Relaxed structures: Co2Al2SiGe

In Co2Al2SiGe, every Ge atom was replaced by Ga, Sn or Pb. Each began in the structure of Co2Al2SiGe, and the atoms and the lattice relaxed within its symmetry.

Co2Al2SiGe (Imma), spin-polarized, relaxed in rev-vdW-DF2 (VASP):
{"group": "Imma", "cell": {"a": 5.481, "b": 5.486, "c": 10.994}, "sites": [["Al", "4e", 0, 0.25, 0.3628], ["Al", "4e", 0, 0.25, 0.8529], ["Co", "8f", 0.2497, 0, 0.5], ["Ge", "4e", 0, 0.25, 0.1357], ["Si", "4e", 0, 0.25, 0.6237]]}

Co2Al2SiGe (Imma), spin-polarized, relaxed in GAM (VASP) (doubtful):
{"group": "Imma", "cell": {"a": 5.266, "b": 5.285, "c": 11.224}, "sites": [["Al", "4e", 0, 0.25, 0.1384], ["Al", "4e", 0, 0.25, 0.6569], ["Co", "8f", 0.245, 0, 0.5], ["Ge", "4e", 0, 0.25, 0.3574], ["Si", "4e", 0, 0.25, 0.8773]]}

Co2Al2SiGe (Imma), spin-polarized, relaxed in HISS (our DFT code):
{"group": "Imma", "cell": {"a": 5.506, "b": 5.507, "c": 10.719}, "sites": [["Al", "4e", 0, 0.25, 0.1437], ["Al", "4e", 0, 0.25, 0.6357], ["Co", "8f", 0.249, 0, 0.5], ["Ge", "4e", 0, 0.25, 0.8682], ["Si", "4e", 0, 0.25, 0.3794]]}

Co2Al2GaSi (Imma), spin-polarized, relaxed in PBEsol (our DFT code):
{"group": "Imma", "cell": {"a": 5.359, "b": 5.377, "c": 11.168}, "sites": [["Al", "4e", 0, 0.25, 0.1484], ["Al", "4e", 0, 0.25, 0.639], ["Co", "8f", 0.2491, 0, 0.5], ["Ga", "4e", 0, 0.25, 0.8631], ["Si", "4e", 0, 0.25, 0.3786]]}

Co2Al2GaSi (Imma), spin-polarized, relaxed in GAM (VASP):
{"group": "Imma", "cell": {"a": 5.199, "b": 5.233, "c": 11.508}, "sites": [["Al", "4e", 0, 0.25, 0.3394], ["Al", "4e", 0, 0.25, 0.8634], ["Co", "8f", 0.2432, 0, 0.5], ["Ga", "4e", 0, 0.25, 0.6456], ["Si", "4e", 0, 0.25, 0.1192]]}

Co2Al2GaSi (Imma), spin-polarized, relaxed in HISS (our DFT code):
{"group": "Imma", "cell": {"a": 5.395, "b": 5.401, "c": 11.072}, "sites": [["Al", "4e", 0, 0.25, 0.1116], ["Al", "4e", 0, 0.25, 0.6062], ["Co", "8g", 0.25, 0.0045, 0.25], ["Ga", "4e", 0, 0.25, 0.8852], ["Si", "4e", 0, 0.25, 0.3739]]}

Co2Al2SnSi (Imma), spin-polarized, relaxed in PBEsol (our DFT code):
{"group": "Imma", "cell": {"a": 5.602, "b": 5.613, "c": 11.243}, "sites": [["Al", "4e", 0, 0.25, 0.1437], ["Al", "4e", 0, 0.25, 0.6219], ["Co", "8f", 0.2459, 0, 0.5], ["Si", "4e", 0, 0.25, 0.3784], ["Sn", "4e", 0, 0.25, 0.8544]]}

Co2Al2SnSi (Imma), spin-polarized, relaxed in GAM (VASP):
{"group": "Imma", "cell": {"a": 5.5, "b": 5.541, "c": 11.432}, "sites": [["Al", "4e", 0, 0.25, 0.1471], ["Al", "4e", 0, 0.25, 0.6166], ["Co", "8f", 0.2465, 0, 0], ["Si", "4e", 0, 0.25, 0.3764], ["Sn", "4e", 0, 0.25, 0.8452]]}

Co2Al2SnSi (Imma), spin-polarized, relaxed in HSE06 (our DFT code):
{"group": "Imma", "cell": {"a": 5.682, "b": 5.686, "c": 11.123}, "sites": [["Al", "4e", 0, 0.25, 0.1295], ["Al", "4e", 0, 0.25, 0.6093], ["Co", "8g", 0.25, 0.0057, 0.25], ["Si", "4e", 0, 0.25, 0.3706], ["Sn", "4e", 0, 0.25, 0.8934]]}

Co2Al2SnSi (Imma), spin-polarized, relaxed in HISS (our DFT code):
{"group": "Imma", "cell": {"a": 5.675, "b": 5.683, "c": 11.033}, "sites": [["Al", "4e", 0, 0.25, 0.1299], ["Al", "4e", 0, 0.25, 0.6102], ["Co", "8g", 0.25, 0.0059, 0.25], ["Si", "4e", 0, 0.25, 0.3702], ["Sn", "4e", 0, 0.25, 0.8927]]}

Co2Al2PbSi (Imma), spin-polarized, relaxed in PBEsol (our DFT code):
{"group": "Imma", "cell": {"a": 5.65, "b": 5.673, "c": 11.388}, "sites": [["Al", "4e", 0, 0.25, 0.1412], ["Al", "4e", 0, 0.25, 0.614], ["Co", "8f", 0.2459, 0, 0.5], ["Pb", "4e", 0, 0.25, 0.8466], ["Si", "4e", 0, 0.25, 0.3786]]}

Co2Al2PbSi (Imma), spin-polarized, relaxed in rev-vdW-DF2 (VASP):
{"group": "Imma", "cell": {"a": 5.708, "b": 5.733, "c": 11.434}, "sites": [["Al", "4e", 0, 0.25, 0.1122], ["Al", "4e", 0, 0.25, 0.6398], ["Co", "8f", 0.2458, 0, 0], ["Pb", "4e", 0, 0.25, 0.3462], ["Si", "4e", 0, 0.25, 0.8769]]}

Co2Al2PbSi (Imma), spin-polarized, relaxed in GAM (VASP):
{"group": "Imma", "cell": {"a": 5.591, "b": 5.644, "c": 11.59}, "sites": [["Al", "4e", 0, 0.25, 0.1076], ["Al", "4e", 0, 0.25, 0.6423], ["Co", "8f", 0.2467, 0, 0.5], ["Pb", "4e", 0, 0.25, 0.338], ["Si", "4e", 0, 0.25, 0.8766]]}

Co2Al2PbSi (Imma), spin-polarized, relaxed in r2SCAN+rVV10 (our DFT code):
{"group": "Imma", "cell": {"a": 5.683, "b": 5.701, "c": 11.343}, "sites": [["Al", "4e", 0, 0.25, 0.1133], ["Al", "4e", 0, 0.25, 0.6397], ["Co", "8f", 0.2453, 0, 0], ["Pb", "4e", 0, 0.25, 0.3473], ["Si", "4e", 0, 0.25, 0.8788]]}

Co2Al2PbSi (Imma), spin-polarized, relaxed in HSE06 (our DFT code):
{"group": "Imma", "cell": {"a": 5.736, "b": 5.742, "c": 11.259}, "sites": [["Al", "4e", 0, 0.25, 0.1118], ["Al", "4e", 0, 0.25, 0.6367], ["Co", "8g", 0.25, 0.0066, 0.75], ["Pb", "4e", 0, 0.25, 0.4008], ["Si", "4e", 0, 0.25, 0.8708]]}

Co2Al2PbSi (Imma), spin-polarized, relaxed in HISS (our DFT code):
{"group": "Imma", "cell": {"a": 5.728, "b": 5.739, "c": 11.161}, "sites": [["Al", "4e", 0, 0.25, 0.1123], ["Al", "4e", 0, 0.25, 0.6369], ["Co", "8g", 0.25, 0.007, 0.75], ["Pb", "4e", 0, 0.25, 0.3999], ["Si", "4e", 0, 0.25, 0.8706]]}

Co2Al2PbSi (Imma), held on the lattice of Co2Al2SiGe, relaxed in r2SCAN (our DFT code):
{"group": "Imma", "cell": {"a": 5.48, "b": 5.483, "c": 10.895}, "sites": [["Al", "4e", 0, 0.25, 0.3563], ["Al", "4e", 0, 0.25, 0.8859], ["Co", "8f", 0.2479, 0, 0], ["Pb", "4e", 0, 0.25, 0.6562], ["Si", "4e", 0, 0.25, 0.1261]]}

Co2Al2PbSi (Imma), held on the lattice of Co2Al2SiGe, relaxed in PBEsol (our DFT code):
{"group": "Imma", "cell": {"a": 5.426, "b": 5.431, "c": 10.956}, "sites": [["Al", "4e", 0, 0.25, 0.1144], ["Al", "4e", 0, 0.25, 0.6455], ["Co", "8f", 0.2499, 0, 0.5], ["Pb", "4e", 0, 0.25, 0.3428], ["Si", "4e", 0, 0.25, 0.8747]]}

Co2Al2PbSi (Imma), held on the lattice of Co2Al2SiGe, relaxed in GAM (VASP):
{"group": "Imma", "cell": {"a": 5.264, "b": 5.278, "c": 11.235}, "sites": [["Al", "4e", 0, 0.25, 0.1095], ["Al", "4e", 0, 0.25, 0.6537], ["Co", "8f", 0.2393, 0, 0.5], ["Pb", "4e", 0, 0.25, 0.3325], ["Si", "4e", 0, 0.25, 0.8752]]}

Co2Al2PbSi (Imma), held on the lattice of Co2Al2SiGe, relaxed in HSE06 (our DFT code):
{"group": "Imma", "cell": {"a": 5.513, "b": 5.514, "c": 10.807}, "sites": [["Al", "4e", 0, 0.25, 0.1145], ["Al", "4e", 0, 0.25, 0.6417], ["Co", "8f", 0.2446, 0, 0], ["Pb", "4e", 0, 0.25, 0.3453], ["Si", "4e", 0, 0.25, 0.872]]}

Co2Al2PbSi (Imma), held on the lattice of Co2Al2SiGe, relaxed in HISS (our DFT code):
{"group": "Imma", "cell": {"a": 5.506, "b": 5.507, "c": 10.719}, "sites": [["Al", "4e", 0, 0.25, 0.1153], ["Al", "4e", 0, 0.25, 0.6409], ["Co", "8f", 0.243, 0, 0], ["Pb", "4e", 0, 0.25, 0.3459], ["Si", "4e", 0, 0.25, 0.8703]]}
